Relaxed structures: Pbcn AlTaO4(010) on I-42d CuGaS2(101)

3 cells of AlTaO4(010) on 2 of CuGaS2(101), with [101] along [11-1]; the film is strained by +1.8% and −3.9% in the plane and +1.1% along its normal. The learned potential PET-MAD placed the film on the substrate, for up to three pairs of terminations. DFT then relaxed up to 6 Å on each side of the interface, with the rest of the substrate held and the rest of the film rigid, and the same atoms of each slab alone.

The interface (24 Al, 20 Cu, 20 Ga, 96 O, 40 S and 24 Ta atoms), relaxed in r2SCAN+rVV10:
224
Lattice="-2.6528 5.8653 0 -7.9583 -5.8653 0 0 0 60.48" pbc="T T F"
S -6.952 1.563 7.305
S -1.647 1.563 7.305
Cu -8.031 -5.598 7.86
Cu -5.378 0.267 7.86
Cu -8.263 -3.011 8.512
Cu -5.611 2.854 8.512
S -9.19 -0.915 8.812
S -3.884 -0.915 8.812
Ga -7.873 0.956 9.263
Ga -2.568 0.956 9.263
S -6.598 -3.18 9.968
S -3.945 2.685 9.968
Ga -5.313 -1.379 10.557
Ga -2.66 4.486 10.557
S -6.64 0.38 11.142
S -1.335 0.38 11.142
Cu -7.958 -3.727 11.719
Cu -5.305 2.138 11.719
S -9.282 -1.967 12.319
S -3.977 -1.967 12.319
Cu -7.958 -0.2 12.91
Cu -2.653 -0.2 12.91
S -6.632 -4.301 13.5
S -3.979 1.565 13.5
Ga -5.306 -2.533 14.093
Ga -2.653 3.332 14.093
S -6.634 -0.767 14.685
S -1.329 -0.767 14.685
Ga -7.958 -4.866 15.276
Ga -5.306 0.999 15.276
S -6.632 2.767 15.87
S -1.326 2.767 15.87
Cu -7.958 -1.333 16.459
Cu -2.653 -1.333 16.459
S -9.282 0.433 17.051
S -3.977 0.433 17.051
Cu -5.306 -3.666 17.642
Cu -2.653 2.199 17.642
S -6.632 -1.901 18.231
S -3.979 3.964 18.231
Ga -5.306 -0.134 18.825
Ga -2.653 5.732 18.825
S -6.634 1.633 19.416
S -1.329 1.633 19.416
Ga -7.958 -2.466 20.008
Ga -5.306 3.399 20.008
S -9.285 -0.699 20.602
S -3.979 -0.699 20.602
Cu -7.958 1.066 21.191
Cu -2.653 1.066 21.191
S -6.629 -3.033 21.782
S -3.977 2.832 21.782
Cu -5.306 -1.267 22.374
Cu -2.653 4.599 22.374
S -6.632 0.499 22.963
S -1.326 0.499 22.963
Ga -7.958 -3.599 23.557
Ga -5.306 2.266 23.557
S -9.287 -1.833 24.148
S -3.982 -1.833 24.148
Ga -7.944 -0.074 24.75
Ga -2.669 -0.048 24.697
S -6.627 -4.175 25.342
S -3.974 1.716 25.331
Cu -5.273 -2.445 25.917
Cu -2.63 3.484 25.994
S -6.583 -0.675 26.488
S -1.366 -0.575 26.46
Cu -5.302 1.138 27.085
Cu -7.853 -4.782 27.181
S -6.547 2.992 27.693
S -1.377 2.751 27.802
Ga -7.936 -1.349 28.221
Ga -2.859 -0.912 28.187
S -9.005 0.505 28.842
S -4.218 0.738 29.071
Ga -5.023 -3.655 29.516
Ga -2.991 2.608 29.49
S -3.741 4.722 29.553
S -6.587 -2.083 29.911
O -6.68 2.132 31.234
O -3.175 2.825 31.467
O -6.891 -4.775 31.653
O -8.656 -1.653 31.669
O -4.85 -0.903 31.721
O -2.268 0.244 31.74
Al -7.597 -3.111 31.807
Al -5.778 0.638 31.821
Al -4.046 4.513 31.786
Ta -4.483 -2.291 32.842
Ta -8.989 -0.244 32.812
Ta -2.689 1.577 32.889
O -7.014 0.165 33.036
O -5.209 3.901 33.047
O -8.773 -3.743 33.118
O -6.398 -2.712 33.108
O -4.684 1.231 33.107
O -2.927 5.018 33.112
O -8.574 -1.534 34.541
O -4.819 -1.092 34.474
O -2.403 0.359 34.543
O -9.296 0.904 34.55
O -6.819 2.334 34.537
O -3.071 2.82 34.577
Ta -5.838 0.647 34.743
Ta -7.629 -3.236 34.765
Ta -4.031 4.518 34.762
Al -4.505 -2.299 35.915
Al -8.923 -0.326 35.908
Al -2.738 1.595 35.933
O -6.353 -2.561 36.012
O -7.06 -0.058 36.011
O -4.601 1.317 36.012
O -0.884 1.887 36.023
O -5.308 3.836 36.008
O -2.828 5.24 36.022
O -8.585 -1.604 37.316
O -4.851 -1.037 37.316
O -2.395 0.351 37.316
O -9.272 0.918 37.316
O -6.816 2.306 37.316
O -3.082 2.873 37.316
Al -6.716 -1.322 37.392
Al -0.526 0.633 37.392
Al -4.947 2.588 37.392
Ta -3.62 -0.347 38.6
Ta -8.042 1.609 38.6
Ta -1.852 3.564 38.6
O -6.385 -2.543 38.787
O -7.049 -0.103 38.787
O -4.617 1.367 38.787
O -0.859 1.852 38.787
O -5.28 3.807 38.787
O -2.848 5.277 38.787
O -8.667 -1.727 40.235
O -4.77 -0.919 40.234
O -2.477 0.228 40.235
O -9.192 1.037 40.234
O -6.898 2.183 40.235
O -3.002 2.992 40.234
Ta -6.716 -1.325 40.424
Ta -0.526 0.63 40.424
Ta -4.947 2.585 40.424
Al -3.621 -0.346 41.626
Al -8.042 1.609 41.626
Al -1.852 3.564 41.626
O -8.783 -3.857 41.707
O -6.418 -2.701 41.71
O -2.593 -1.902 41.707
O -7.015 0.053 41.707
O -4.65 1.209 41.71
O -2.881 5.119 41.71
O -6.572 -4.833 43.01
O -8.63 -1.724 43.008
O -4.804 -0.923 43.01
O -2.44 0.231 43.008
O -6.861 2.186 43.008
O -3.035 2.987 43.01
Al -7.601 -3.279 43.091
Al -5.832 0.631 43.091
Al -4.064 4.541 43.091
Ta -4.507 -2.302 44.293
Ta -8.928 -0.347 44.293
Ta -2.738 1.609 44.293
O -8.75 -3.852 44.484
O -6.455 -2.704 44.482
O -6.981 0.058 44.484
O -4.687 1.207 44.482
O -5.213 3.968 44.484
O -2.918 5.117 44.482
O -8.597 -1.566 45.931
O -4.837 -1.08 45.93
O -2.407 0.389 45.931
O -9.258 0.876 45.93
O -6.828 2.344 45.931
O -3.069 2.831 45.93
Ta -7.601 -3.277 46.118
Ta -5.833 0.633 46.118
Ta -4.064 4.543 46.118
Al -4.505 -2.3 47.325
Al -8.926 -0.345 47.325
Al -2.737 1.611 47.325
O -6.373 -2.583 47.402
O -7.061 -0.059 47.403
O -4.605 1.327 47.402
O -0.871 1.896 47.403
O -5.292 3.851 47.403
O -2.836 5.237 47.402
O -8.569 -1.6 48.697
O -4.866 -1.042 48.696
O -2.379 0.355 48.697
O -9.288 0.913 48.696
O -6.8 2.31 48.697
O -3.098 2.868 48.696
Al -6.716 -1.323 48.821
Al -0.526 0.633 48.821
Al -4.948 2.588 48.821
Ta -3.621 -0.347 49.923
Ta -8.042 1.608 49.923
Ta -1.852 3.563 49.923
O -6.351 -2.545 50.213
O -7.085 -0.101 50.212
O -4.582 1.365 50.213
O -0.895 1.855 50.212
O -5.317 3.81 50.212
O -2.814 5.276 50.213
O -6.601 -4.761 51.603
O -8.604 -1.796 51.602
O -4.832 -0.851 51.603
O -2.415 0.159 51.602
O -6.836 2.114 51.602
O -3.064 3.059 51.603
Ta -6.715 -1.328 51.958
Ta -0.525 0.627 51.958
Ta -4.947 2.582 51.958
Al -3.621 -0.348 52.791
Al -8.042 1.607 52.791
Al -1.852 3.562 52.791
O -6.156 -2.685 53.168
O -2.851 -1.921 53.164
O -7.272 0.034 53.164
O -4.388 1.225 53.168
O -1.083 1.989 53.164
O -2.619 5.136 53.168

The strained slab of Pbcn AlTaO4(010) alone (24 Al, 96 O and 24 Ta atoms), relaxed in r2SCAN+rVV10:
144
Lattice="-2.6528 5.8653 0 -7.9583 -5.8653 0 0 0 35.84" pbc="T T F"
O -6.821 -4.824 7.119
O -8.357 -1.686 7.118
O -5.053 -0.913 7.119
O -2.167 0.269 7.118
O -6.589 2.225 7.118
O -3.284 2.997 7.119
Al -7.589 -3.255 7.495
Al -5.821 0.656 7.495
Al -4.052 4.565 7.495
Ta -4.494 -2.277 8.319
Ta -8.915 -0.323 8.319
Ta -2.725 1.632 8.319
O -8.796 -3.76 8.689
O -6.383 -2.748 8.689
O -2.606 -1.805 8.689
O -7.027 0.15 8.689
O -4.615 1.162 8.689
O -2.846 5.072 8.689
O -8.552 -1.542 10.069
O -4.859 -1.055 10.069
O -2.362 0.413 10.069
O -9.28 0.9 10.069
O -6.783 2.368 10.069
O -3.091 2.855 10.069
Ta -7.589 -3.254 10.357
Ta -5.821 0.656 10.357
Ta -4.052 4.566 10.357
Al -4.495 -2.276 11.454
Al -8.916 -0.321 11.454
Al -2.726 1.634 11.454
O -6.344 -2.556 11.59
O -7.067 -0.041 11.591
O -4.575 1.355 11.59
O -0.877 1.914 11.591
O -5.298 3.869 11.591
O -2.807 5.265 11.591
O -8.573 -1.581 12.878
O -4.839 -1.014 12.877
O -2.383 0.374 12.878
O -9.26 0.941 12.877
O -6.805 2.329 12.878
O -3.071 2.896 12.877
Al -6.704 -1.299 12.954
Al -0.515 0.656 12.954
Al -4.936 2.611 12.954
Ta -3.609 -0.323 14.161
Ta -8.03 1.632 14.161
Ta -1.84 3.587 14.161
O -6.374 -2.52 14.348
O -7.037 -0.08 14.348
O -4.605 1.39 14.348
O -0.847 1.875 14.348
O -5.269 3.83 14.348
O -2.837 5.301 14.348
O -6.527 -4.806 15.796
O -8.655 -1.704 15.796
O -4.759 -0.895 15.796
O -2.465 0.252 15.796
O -6.886 2.207 15.796
O -2.99 3.015 15.796
Ta -6.704 -1.302 15.985
Ta -0.514 0.653 15.985
Ta -4.936 2.608 15.985
Al -3.609 -0.323 17.188
Al -8.031 1.632 17.188
Al -1.841 3.588 17.188
O -8.771 -3.834 17.269
O -6.407 -2.678 17.271
O -2.582 -1.878 17.269
O -7.003 0.077 17.269
O -4.638 1.232 17.271
O -2.869 5.143 17.271
O -6.56 -4.81 18.572
O -8.618 -1.701 18.57
O -4.792 -0.9 18.572
O -2.428 0.255 18.57
O -6.85 2.21 18.57
O -3.023 3.011 18.572
Al -7.589 -3.256 18.652
Al -5.821 0.654 18.652
Al -4.052 4.564 18.652
Ta -4.495 -2.279 19.855
Ta -8.916 -0.323 19.855
Ta -2.726 1.632 19.855
O -8.738 -3.829 20.046
O -6.444 -2.68 20.043
O -2.549 -1.874 20.046
O -6.97 0.081 20.046
O -4.675 1.23 20.043
O -2.907 5.14 20.043
O -8.585 -1.543 21.492
O -4.825 -1.056 21.492
O -2.395 0.412 21.492
O -9.247 0.899 21.492
O -6.817 2.368 21.492
O -3.057 2.854 21.492
Ta -7.59 -3.254 21.679
Ta -5.821 0.656 21.679
Ta -4.053 4.566 21.679
Al -4.494 -2.276 22.886
Al -8.915 -0.321 22.886
Al -2.725 1.634 22.886
O -8.818 -3.946 22.964
O -6.362 -2.56 22.963
O -7.049 -0.036 22.964
O -4.593 1.35 22.963
O -5.281 3.874 22.964
O -2.825 5.261 22.963
O -8.557 -1.577 24.258
O -4.855 -1.019 24.257
O -2.367 0.378 24.258
O -9.276 0.936 24.257
O -6.789 2.333 24.258
O -3.086 2.891 24.257
Al -6.705 -1.299 24.383
Al -0.515 0.656 24.383
Al -4.936 2.611 24.383
Ta -3.609 -0.324 25.485
Ta -8.03 1.631 25.485
Ta -1.841 3.587 25.485
O -6.339 -2.522 25.775
O -7.074 -0.077 25.773
O -4.571 1.389 25.775
O -0.884 1.878 25.773
O -5.305 3.833 25.773
O -2.802 5.299 25.775
O -6.589 -4.738 27.165
O -8.593 -1.773 27.163
O -4.821 -0.828 27.165
O -2.403 0.182 27.163
O -6.824 2.137 27.163
O -3.052 3.082 27.165
Ta -6.704 -1.305 27.52
Ta -0.514 0.651 27.52
Ta -4.935 2.606 27.52
Al -3.609 -0.325 28.352
Al -8.03 1.63 28.352
Al -1.841 3.585 28.352
O -6.145 -2.662 28.729
O -2.84 -1.898 28.725
O -7.261 0.058 28.725
O -4.376 1.249 28.729
O -1.071 2.013 28.725
O -2.608 5.159 28.729

The interface (24 Al, 20 Cu, 20 Ga, 96 O, 40 S and 24 Ta atoms), relaxed in r2SCAN+rVV10:
224
Lattice="-2.6528 5.8653 0 -7.9583 -5.8653 0 0 0 60.48" pbc="T T F"
S -9.284 -0.834 7.156
S -3.979 -0.834 7.156
S -6.692 -3.13 8.144
S -4.04 2.735 8.144
Ga -8.339 0.771 8.282
Ga -3.034 0.771 8.282
Ga -5.313 -1.472 8.836
Ga -2.661 4.394 8.836
S -6.557 0.371 9.565
S -1.252 0.371 9.565
Cu -7.859 -3.69 10.025
Cu -5.207 2.175 10.025
S -9.297 -1.992 10.666
S -3.992 -1.992 10.666
Cu -7.992 -0.219 11.247
Cu -2.686 -0.22 11.247
S -6.631 -4.296 11.859
S -3.979 1.569 11.859
Ga -5.306 -2.533 12.448
Ga -2.653 3.332 12.448
S -6.634 -0.767 13.04
S -1.329 -0.767 13.04
Ga -7.958 -4.866 13.631
Ga -5.306 0.999 13.631
S -6.632 2.767 14.225
S -1.326 2.767 14.225
Cu -7.958 -1.333 14.814
Cu -2.653 -1.333 14.814
S -9.282 0.433 15.406
S -3.977 0.433 15.406
Cu -5.306 -3.666 15.997
Cu -2.653 2.199 15.997
S -6.632 -1.901 16.587
S -3.979 3.964 16.587
Ga -5.306 -0.134 17.18
Ga -2.653 5.732 17.18
S -6.634 1.633 17.772
S -1.329 1.633 17.772
Ga -7.958 -2.466 18.363
Ga -5.306 3.399 18.363
S -9.285 -0.699 18.957
S -3.979 -0.699 18.957
Cu -7.958 1.066 19.546
Cu -2.653 1.066 19.546
S -6.629 -3.033 20.138
S -3.977 2.832 20.138
Cu -5.306 -1.267 20.729
Cu -2.653 4.599 20.729
S -6.632 0.499 21.318
S -1.326 0.499 21.318
Ga -7.958 -3.599 21.912
Ga -5.306 2.266 21.912
S -9.287 -1.833 22.504
S -3.982 -1.833 22.504
Ga -7.958 -0.067 23.095
Ga -2.653 -0.067 23.095
S -6.632 -4.165 23.689
S -3.979 1.701 23.689
Cu -5.306 -2.4 24.278
Cu -2.653 3.466 24.278
S -1.337 -0.655 24.869
S -6.603 -0.607 24.861
Cu -7.965 -4.759 25.447
Cu -5.284 1.157 25.489
S -9.249 -2.946 25.998
S -6.655 2.882 26.075
Ga -7.916 -1.216 26.628
Ga -2.686 -1.205 26.637
S -9.325 0.498 27.221
S -3.857 0.671 27.214
Ga -2.576 2.502 27.828
Ga -5.32 -3.632 27.863
S -6.513 -1.753 28.359
S -4.056 4.143 28.48
Cu -5.449 0.221 28.605
Cu -0.329 0.234 28.744
S -1.316 2.03 29.6
S -6.932 1.42 29.688
Cu -5.257 2.841 29.727
Cu -7.83 -2.257 30.122
O -7.179 -1.137 31.629
O -4.205 0.1 31.689
O -2.476 3.986 31.734
O -6.15 -3.797 31.805
O -5.223 2.872 31.757
Al -7.854 0.538 31.945
O -0.83 0.775 31.911
Al -1.662 2.381 31.966
Al -3.423 -1.445 32.119
Ta -6.589 -2.433 32.985
Ta -4.733 1.42 32.96
Ta -2.94 5.272 33.006
O -6.652 0.969 33.201
O -8.479 -2.911 33.284
O -4.66 -1.983 33.265
O -8.998 -0.05 33.254
O -2.857 1.911 33.263
O -2.258 -0.963 33.351
O -6.195 -3.667 34.668
O -6.896 -1.227 34.691
O -4.423 0.233 34.658
O -0.678 0.716 34.732
O -5.138 2.661 34.672
O -2.645 4.125 34.727
Ta -7.884 0.479 34.913
Ta -1.653 2.39 34.936
Ta -3.43 -1.495 34.958
Al -6.544 -2.457 36.075
Al -4.777 1.445 36.065
Al -2.997 5.354 36.085
O -8.394 -2.736 36.189
O -4.698 -2.183 36.19
O -2.207 -0.793 36.203
O -9.094 -0.219 36.183
O -6.63 1.174 36.167
O -2.927 1.718 36.179
O -6.2 -3.722 37.481
O -6.887 -1.2 37.48
O -4.431 0.188 37.481
O -0.697 0.755 37.48
O -5.118 2.71 37.48
O -2.663 4.098 37.481
Al -8.752 -1.485 37.557
Al -2.562 0.47 37.557
Al -6.984 2.425 37.557
Ta -7.425 -4.42 38.765
Ta -5.657 -0.509 38.765
Ta -3.888 3.401 38.765
O -8.421 -2.706 38.952
O -4.664 -2.222 38.952
O -2.232 -0.751 38.952
O -9.085 -0.266 38.952
O -6.653 1.204 38.952
O -2.895 1.689 38.952
O -6.282 -3.845 40.4
O -6.807 -1.082 40.399
O -4.513 0.065 40.4
O -0.617 0.874 40.399
O -5.038 2.829 40.399
O -2.744 3.975 40.4
Ta -8.752 -1.488 40.589
Ta -2.562 0.467 40.589
Ta -6.984 2.422 40.589
Al -7.426 -4.419 41.791
Al -5.657 -0.509 41.791
Al -3.889 3.401 41.791
O -8.454 -2.864 41.875
O -4.63 -2.065 41.872
O -2.264 -0.909 41.875
O -9.051 -0.11 41.872
O -6.686 1.046 41.875
O -2.861 1.845 41.872
O -6.245 -3.842 43.173
O -6.84 -1.086 43.175
O -4.476 0.068 43.173
O -0.65 0.869 43.175
O -5.071 2.824 43.175
O -2.708 3.978 43.173
Al -3.447 -1.487 43.256
Al -7.869 0.468 43.256
Al -1.679 2.423 43.256
Ta -6.543 -2.465 44.458
Ta -4.774 1.446 44.458
Ta -3.006 5.356 44.458
O -8.492 -2.866 44.647
O -4.596 -2.06 44.65
O -2.302 -0.911 44.647
O -9.018 -0.105 44.65
O -6.723 1.044 44.647
O -2.828 1.85 44.65
O -6.212 -3.684 46.096
O -6.873 -1.243 46.095
O -4.443 0.226 46.096
O -0.683 0.713 46.095
O -5.105 2.668 46.095
O -2.675 4.136 46.096
Ta -3.448 -1.485 46.283
Ta -7.869 0.47 46.283
Ta -1.679 2.425 46.283
Al -6.541 -2.463 47.49
Al -4.773 1.448 47.49
Al -3.004 5.358 47.49
O -8.409 -2.746 47.567
O -4.676 -2.178 47.568
O -2.22 -0.791 47.567
O -9.097 -0.222 47.568
O -6.641 1.164 47.567
O -2.907 1.733 47.568
O -6.184 -3.718 48.862
O -6.903 -1.205 48.861
O -4.415 0.192 48.862
O -0.713 0.75 48.861
O -5.134 2.705 48.861
O -2.647 4.102 48.862
Al -8.752 -1.486 48.986
Al -2.563 0.47 48.986
Al -6.984 2.425 48.986
Ta -7.425 -4.42 50.088
Ta -5.657 -0.51 50.088
Ta -3.888 3.4 50.088
O -8.387 -2.708 50.379
O -4.7 -2.219 50.377
O -2.197 -0.753 50.379
O -9.121 -0.264 50.377
O -6.618 1.202 50.379
O -2.932 1.692 50.377
O -6.219 -3.914 51.767
O -6.868 -1.014 51.768
O -4.451 -0.004 51.767
O -0.679 0.941 51.768
O -5.1 2.896 51.768
O -2.682 3.906 51.767
Ta -8.752 -1.491 52.123
Ta -2.562 0.464 52.123
Ta -6.983 2.419 52.123
Al -7.425 -4.421 52.956
Al -5.657 -0.511 52.956
Al -3.888 3.399 52.956
O -8.192 -2.848 53.333
O -4.887 -2.084 53.329
O -2.003 -0.893 53.333
O -9.309 -0.129 53.329
O -6.424 1.063 53.333
O -3.119 1.826 53.329
